Relaxed structures: R-3c TeO3(11-20) on P42/mnm MnO2(100)

1 cell of TeO3(11-20) on 3 of MnO2(100), with [1-10-1] along [01-1]; the film is strained by +1.5% and +0.8% in the plane and −0.5% along its normal. The learned potential PET-MAD placed the film on the substrate, for up to three pairs of terminations. DFT then relaxed up to 6 Å on each side of the interface, with the rest of the substrate held and the rest of the film rigid, and the same atoms of each slab alone.

The interface (30 Mn, 108 O and 16 Te atoms), relaxed in r2SCAN+rVV10:
154
Lattice="2.8625 4.3807 0 -5.7249 4.3807 0 0 0 56" pbc="T T F"
O -2.865 2.79 7.12
O -0.002 2.79 7.12
O -2.865 7.171 7.12
Mn -1.433 2.264 8.093
Mn 1.429 2.264 8.093
Mn -1.433 6.645 8.093
O 0.002 1.186 8.864
O -2.861 5.567 8.864
O 0.002 5.567 8.864
O -4.294 3.455 9.488
O -1.432 3.455 9.488
O 1.431 3.455 9.488
Mn -2.862 4.377 10.301
Mn 0 4.377 10.301
Mn -2.862 8.758 10.301
O -4.293 5.233 11.147
O -1.431 5.233 11.147
O 1.432 5.233 11.147
O -2.863 3.041 11.659
O 0 3.041 11.659
O -2.863 7.422 11.659
Mn -1.431 2.19 12.514
Mn 1.431 2.19 12.514
Mn -1.431 6.571 12.514
O 0 1.333 13.37
O -2.862 5.714 13.37
O 0 5.714 13.37
O -4.294 3.524 13.847
O -1.431 3.524 13.847
O 1.431 3.524 13.847
Mn 0 0 14.704
Mn -2.862 4.381 14.704
Mn 0 4.381 14.704
O -4.294 5.238 15.561
O -1.431 5.238 15.561
O 1.431 5.238 15.561
O -2.862 3.047 16.038
O 0 3.047 16.038
O -2.862 7.428 16.038
Mn -1.431 2.19 16.894
Mn 1.431 2.19 16.894
Mn -1.431 6.571 16.894
O 0 1.333 17.751
O -2.862 5.714 17.751
O 0 5.714 17.751
O -4.294 3.524 18.228
O -1.431 3.524 18.228
O 1.431 3.524 18.228
Mn 0 0 19.085
Mn -2.862 4.381 19.085
Mn 0 4.381 19.085
O -4.294 5.238 19.942
O -1.431 5.238 19.942
O 1.431 5.238 19.942
O -2.862 3.047 20.418
O 0 3.047 20.418
O -2.862 7.428 20.418
Mn -1.431 2.19 21.275
Mn 1.431 2.19 21.275
Mn -1.431 6.571 21.275
O 0 1.333 22.132
O -2.862 5.714 22.132
O 0 5.714 22.132
O -4.294 3.524 22.609
O -1.431 3.524 22.609
O 1.431 3.524 22.609
Mn 0 0 23.465
Mn -2.862 4.381 23.465
Mn 0 4.381 23.465
O -4.295 5.248 24.311
O -1.43 5.245 24.307
O 1.433 5.243 24.308
O -2.857 3.055 24.825
O 0.001 3.063 24.829
O -2.864 7.441 24.823
Mn -1.434 2.157 25.661
Mn 1.426 2.2 25.664
Mn -1.419 6.568 25.666
O 0.007 1.298 26.49
O -2.861 5.666 26.473
O -0.001 5.657 26.484
O -4.293 3.473 27.037
O -1.438 3.438 27.054
O 1.452 3.46 27.081
Mn -2.788 4.429 27.81
Mn -2.856 8.721 27.824
Mn -0.077 4.367 27.926
O -1.441 5.277 28.61
O -4.237 5.284 28.723
O 1.382 5.35 28.717
O -0.055 3.153 29.344
O -2.766 7.702 29.381
O -2.881 3.261 29.532
Te -1.354 2.159 30.245
Te -4.391 4.306 30.407
O 0.005 1.102 31.099
O 0.154 5.468 31.138
O -3.024 5.411 31.179
O -1.325 3.288 31.813
O -1.534 7.545 31.906
O 1.448 3.253 32.075
Te -0.01 4.348 32.709
Te -2.894 6.493 32.765
O -1.455 5.409 33.422
O -4.204 5.402 33.622
O 1.28 5.435 33.621
O -0.156 3.228 34.283
O -2.757 7.604 34.321
O -2.886 3.229 34.534
Te -1.45 2.134 35.196
Te -4.311 4.324 35.195
O -0.019 1.036 35.848
O 0.107 5.382 36.044
O -3.007 5.454 36.047
O -1.325 3.195 36.773
O -1.573 7.639 36.771
O 1.413 3.228 36.971
Te -0.018 4.324 37.624
Te -2.881 6.515 37.625
O -1.45 5.417 38.277
O -4.187 5.382 38.473
O 1.287 5.454 38.476
O -0.141 3.259 39.2
O -2.756 7.576 39.202
O -2.881 3.228 39.399
Te -1.45 2.134 40.054
Te -4.311 4.324 40.053
O -0.019 1.036 40.706
O 0.107 5.382 40.902
O -3.007 5.454 40.905
O -1.325 3.195 41.63
O -1.573 7.639 41.629
O 1.413 3.228 41.828
Te -0.018 4.324 42.482
Te -2.881 6.515 42.483
O -1.45 5.418 43.18
O -4.215 5.418 43.373
O 1.313 5.422 43.373
O -0.122 3.267 44.097
O -2.776 7.571 44.098
O -2.881 3.23 44.27
Te -1.427 2.152 44.946
Te -4.334 4.309 44.945
O -0.019 1.039 45.652
O -2.975 5.344 45.809
O 0.073 5.501 45.809
O 1.414 3.233 46.475
O -1.302 3.149 46.633
O -1.593 7.693 46.633
Te 0.052 4.357 47.337
Te -2.949 6.488 47.337
O -1.451 5.42 48.023
O 1.006 4.646 48.821
O -3.904 6.197 48.82

The strained slab of R-3c TeO3(11-20) alone (48 O and 16 Te atoms), relaxed in r2SCAN+rVV10:
64
Lattice="2.8625 4.3807 0 -5.7249 4.3807 0 0 0 33.6" pbc="T T F"
O -0.434 2.479 6.85
O -2.463 8.34 6.851
O -2.879 3.219 7.669
Te -1.383 2.154 8.311
Te -4.376 4.285 8.312
O 0.145 5.322 9.036
O -3.041 5.497 9.036
O -0.017 1.029 9.158
O -1.333 3.286 9.839
O -1.563 7.534 9.84
O 1.415 3.219 10.042
Te 0 4.329 10.703
Te -2.895 6.49 10.703
O -1.448 5.41 11.361
O -4.181 5.378 11.57
O 1.286 5.441 11.57
O -0.141 3.222 12.274
O -2.754 7.596 12.274
O -2.878 3.219 12.494
Te -1.448 2.124 13.158
Te -4.309 4.314 13.157
O -0.017 1.026 13.81
O -3.005 5.444 14.009
O 0.109 5.372 14.006
O -1.323 3.186 14.734
O -1.571 7.63 14.733
O 1.415 3.218 14.932
Te -0.016 4.314 15.586
Te -2.879 6.505 15.587
O -1.449 5.407 16.239
O -4.185 5.372 16.435
O 1.288 5.444 16.438
O -0.14 3.249 17.162
O -2.754 7.566 17.163
O -2.879 3.218 17.361
Te -1.448 2.124 18.016
Te -4.309 4.314 18.015
O -0.017 1.026 18.668
O -3.005 5.444 18.866
O 0.109 5.372 18.864
O -1.323 3.186 19.592
O -1.571 7.63 19.591
O 1.415 3.218 19.79
Te -0.016 4.314 20.444
Te -2.879 6.505 20.445
O -1.449 5.408 21.141
O -4.213 5.408 21.334
O 1.315 5.412 21.335
O -0.12 3.257 22.059
O -2.774 7.562 22.059
O -2.879 3.22 22.232
Te -1.425 2.143 22.908
Te -4.332 4.299 22.907
O -0.017 1.03 23.614
O -2.973 5.334 23.771
O 0.075 5.492 23.771
O 1.416 3.223 24.436
O -1.301 3.14 24.595
O -1.592 7.683 24.594
Te 0.054 4.347 25.299
Te -2.947 6.479 25.299
O -1.45 5.41 25.985
O 1.008 4.636 26.783
O -3.902 6.188 26.782
